Relaxed surfaces of AlCu6Si (Pmm2)

Miller indices refer to the conventional cell with roughly a = 5.2 Å, b = 4.2 Å, c = 4.4 Å. A slab's termination, or an adsorbate's site, needn't be the most stable one. Unless it was free, the lattice is the bulk crystal's, which may come from another functional.

A (001) slab (3 Al, 18 Cu and 3 Si atoms), relaxed in r2SCAN with the first 8 atoms held:
24
Lattice="4.1242 0 0 0 5.1463 0 0 0 26.0787" pbc="T T F"
Cu 2.062 0 11.536
Si 2.062 2.573 11.527
Cu 0 1.315 12.27
Cu 0 3.831 12.27
Cu 2.062 1.306 13.752
Cu 2.062 3.841 13.752
Al 0 0 14.457
Cu 0 2.573 14.552
Cu 2.062 0 7.229
Si 2.062 2.573 7.259
Cu 0 1.332 7.736
Cu 0 3.815 7.736
Cu 2.062 1.307 9.357
Cu 2.062 3.839 9.357
Al 0 0 9.961
Cu 0 2.573 10.06
Cu 2.062 0 16.002
Si 2.062 2.573 15.997
Cu 0 1.303 16.705
Cu 0 3.844 16.705
Cu 2.062 1.299 18.237
Cu 2.062 3.848 18.237
Al 0 0 18.89
Cu 0 2.573 18.904

A (001) slab (3 Al, 18 Cu and 3 Si atoms), relaxed in r2SCAN with the first 8 atoms held:
24
Lattice="4.1242 0 0 0 5.1463 0 0 0 26.0285" pbc="T T F"
Cu 2.062 1.306 11.527
Cu 2.062 3.841 11.527
Al 0 0 12.231
Cu 0 2.573 12.326
Cu 2.062 0 13.767
Si 2.062 2.573 13.758
Cu 0 1.315 14.502
Cu 0 3.831 14.502
Cu 2.062 1.304 7.237
Cu 2.062 3.842 7.237
Al 0 0 7.637
Cu 0 2.573 7.804
Si 2.062 2.573 9.325
Cu 2.062 0 9.38
Cu 0 1.312 10.021
Cu 0 3.834 10.021
Cu 2.062 1.314 16.006
Cu 2.062 3.833 16.006
Al 0 0 16.693
Cu 0 2.573 16.695
Cu 2.062 0 18.292
Si 2.062 2.573 18.309
Cu 0 1.303 18.821
Cu 0 3.843 18.821

A (010) slab (3 Al, 18 Cu and 3 Si atoms), relaxed in r2SCAN with the first 8 atoms held:
24
Lattice="4.4569 0 0 0 5.1463 0 0 0 24.4505" pbc="T T F"
Al 4.413 0 11.194
Cu 2.226 1.315 11.194
Cu 0.051 2.573 11.194
Cu 2.226 3.831 11.194
Cu 1.492 0 13.256
Cu 3.708 1.306 13.256
Si 1.483 2.573 13.256
Cu 3.708 3.841 13.256
Al 4.448 0 6.93
Cu 2.218 1.292 7.083
Cu 0.019 2.573 7.059
Cu 2.218 3.855 7.083
Cu 3.717 1.293 9.118
Si 1.498 2.573 9.104
Cu 3.717 3.853 9.118
Cu 1.48 0 9.161
Cu 2.223 1.317 15.317
Cu 0.055 2.573 15.293
Cu 2.223 3.829 15.317
Al 4.414 0 15.366
Cu 1.481 0 17.403
Cu 3.703 1.317 17.405
Si 1.455 2.573 17.386
Cu 3.703 3.829 17.405

A (201) slab (5 Al, 30 Cu and 5 Si atoms), relaxed in r2SCAN with the first 16 atoms held:
40
Lattice="4.1242 0 0 0 10.2928 0 0 0 23.8359" pbc="T T F"
Cu 2.062 5.151 10.048
Cu 2.062 2.579 10.07
Si 2.062 7.717 10.066
Cu 2.062 10.278 10.081
Al 0 5.108 11.531
Cu 0 7.732 11.527
Cu 0 0.044 11.578
Cu 0 2.557 11.576
Si 2.062 1.284 12.294
Cu 2.062 3.846 12.309
Cu 2.062 6.439 12.299
Cu 2.062 9.011 12.276
Cu 0 1.299 13.755
Cu 0 3.904 13.807
Cu 0 6.417 13.805
Al 0 8.968 13.759
Al 0 7.735 7.14
Cu 0 2.608 7.203
Cu 0 10.287 7.192
Cu 0 5.124 7.272
Si 2.062 3.862 7.733
Cu 2.062 1.338 7.767
Cu 2.062 6.408 7.792
Cu 2.062 9.003 7.835
Al 0 1.257 9.286
Cu 0 3.857 9.378
Cu 0 6.47 9.367
Cu 0 8.99 9.414
Cu 2.062 0.004 14.441
Cu 2.062 2.567 14.455
Si 2.062 5.163 14.52
Cu 2.062 7.699 14.465
Cu 0 5.176 16.013
Cu 0 7.766 16.102
Cu 0 10.256 16.071
Al 0 2.532 16.156
Si 2.062 9.009 16.527
Cu 2.062 1.237 16.623
Cu 2.062 3.884 16.581
Cu 2.062 6.464 16.616

A (100) slab (6 Al, 36 Cu and 6 Si atoms), relaxed in r2SCAN:
48
Lattice="4.1242 0 0 0 8.9139 0 0 0 29.5789" pbc="T T F"
Cu 0 0.07 7.188
Si 2.062 1.355 7.372
Cu 0 2.227 8.32
Cu 2.062 3.595 8.42
Cu 0 6.709 8.41
Cu 2.062 8.101 8.353
Al 0 4.425 9.519
Cu 2.062 5.898 9.591
Al 0 8.87 9.64
Cu 2.062 1.465 9.809
Cu 0 2.283 10.992
Cu 2.062 3.741 10.98
Cu 0 6.683 10.969
Cu 2.062 8.108 10.978
Cu 0 0.085 12.197
Cu 0 4.538 12.195
Si 2.062 5.944 12.217
Si 2.062 1.519 12.264
Cu 0 2.257 13.505
Cu 2.062 3.73 13.501
Cu 0 6.724 13.471
Cu 2.062 8.196 13.496
Cu 2.062 1.514 14.803
Al 0 4.455 14.788
Cu 2.062 5.97 14.776
Al 0 8.912 14.791
Cu 0 2.267 16.108
Cu 2.062 3.739 16.083
Cu 0 6.714 16.074
Cu 2.062 8.187 16.078
Si 2.062 5.976 17.315
Cu 0 0.081 17.384
Si 2.062 1.487 17.362
Cu 0 4.542 17.382
Cu 0 2.226 18.609
Cu 2.062 3.651 18.601
Cu 0 6.74 18.587
Cu 2.062 8.198 18.599
Cu 2.062 5.922 19.77
Al 0 4.413 19.938
Cu 2.062 1.441 19.988
Al 0 8.882 20.06
Cu 0 2.252 21.169
Cu 2.062 3.644 21.226
Cu 2.062 8.052 21.159
Cu 0 6.684 21.259
Si 2.062 5.812 22.207
Cu 0 4.527 22.391

A (211) slab (6 Al, 36 Cu and 6 Si atoms), relaxed in r2SCAN with the first 16 atoms held:
48
Lattice="6.0723 0 0 -0.4702 7.9459 0 0 0 24.3088" pbc="T T F"
Si 2.959 0.773 11.007
Cu 1.321 2.748 10.991
Cu 5.767 4.741 11.011
Cu 4.122 6.746 11.02
Cu 4.905 2.356 11.312
Al 3.239 4.383 11.315
Cu 0.508 0.361 11.357
Cu 1.634 6.366 11.355
Cu 4.593 0.442 12.952
Cu 2.966 2.435 12.971
Cu 1.321 4.44 12.98
Si -0.312 6.412 12.967
Cu 2.104 0.05 13.273
Al 0.438 2.076 13.276
Cu 4.905 4.06 13.316
Cu 3.309 6 13.318
Cu 0.927 7.292 7.13
Cu 5.796 1.331 7.224
Cu 4.116 3.442 7.165
Si 2.467 5.337 7.177
Al 3.312 1.045 7.299
Cu 4.379 6.919 7.323
Cu 0.055 4.986 7.447
Cu 1.681 3.036 7.475
Si 5.791 3.069 8.974
Cu 4.128 5.062 9.041
Cu 1.39 1.092 9.052
Cu 2.523 7.048 9.077
Al -0.046 6.692 9.323
Cu 3.323 2.673 9.424
Cu 1.638 4.672 9.41
Cu 4.911 0.726 9.457
Cu 0.155 0.116 14.87
Cu 4.59 2.123 14.887
Si 2.958 4.105 14.944
Cu 1.296 6.072 14.866
Cu 2.083 1.743 15.262
Cu 0.484 3.708 15.268
Cu 4.897 5.677 15.263
Al 3.207 7.694 15.289
Si 0.124 1.777 16.865
Cu 4.599 3.758 16.868
Cu 2.933 5.725 16.876
Cu 1.296 7.809 16.918
Cu 2.054 3.354 17.147
Cu 4.906 7.406 17.135
Cu 3.793 1.426 17.155
Al 0.462 5.447 17.237

A (012) slab (6 Al, 36 Cu and 6 Si atoms), relaxed in r2SCAN with the first 16 atoms held:
48
Lattice="5.1463 0 0 0 9.3756 0 0 0 24.3139" pbc="T T F"
Cu 1.315 2.57 11.028
Cu 3.831 2.57 11.028
Al 0 7.278 10.991
Cu 2.573 7.233 11.075
Cu 1.306 0.051 11.352
Cu 3.841 0.051 11.352
Cu 0 4.733 11.362
Si 2.573 4.738 11.354
Al 0 1.531 12.952
Cu 2.573 1.485 13.035
Cu 1.315 6.199 12.988
Cu 3.831 6.199 12.988
Cu 1.306 3.68 13.312
Cu 3.841 3.68 13.312
Cu 0 8.362 13.323
Si 2.573 8.366 13.315
Al 0 0.043 7.055
Cu 2.573 9.28 7.14
Cu 1.316 4.711 7.194
Cu 3.83 4.711 7.194
Cu 0 6.86 7.447
Cu 1.315 2.113 7.453
Cu 3.831 2.113 7.453
Si 2.573 6.788 7.468
Al 0 3.597 9
Cu 2.573 3.584 9.082
Cu 1.308 8.3 9.052
Cu 3.838 8.3 9.052
Si 2.573 1.092 9.393
Cu 0 1.072 9.453
Cu 1.304 5.78 9.45
Cu 3.843 5.78 9.45
Cu 1.307 0.447 14.91
Cu 3.84 0.447 14.91
Cu 2.573 5.138 14.922
Al 0 5.171 14.921
Cu 0 2.635 15.273
Si 2.573 2.652 15.312
Cu 1.306 7.332 15.286
Cu 3.841 7.332 15.286
Cu 1.287 4.123 16.875
Cu 3.86 4.123 16.875
Cu 2.573 8.686 17.026
Al 0 8.844 16.954
Cu 1.314 1.568 17.119
Cu 3.832 1.568 17.119
Si 2.573 6.194 17.145
Cu 0 6.276 17.201
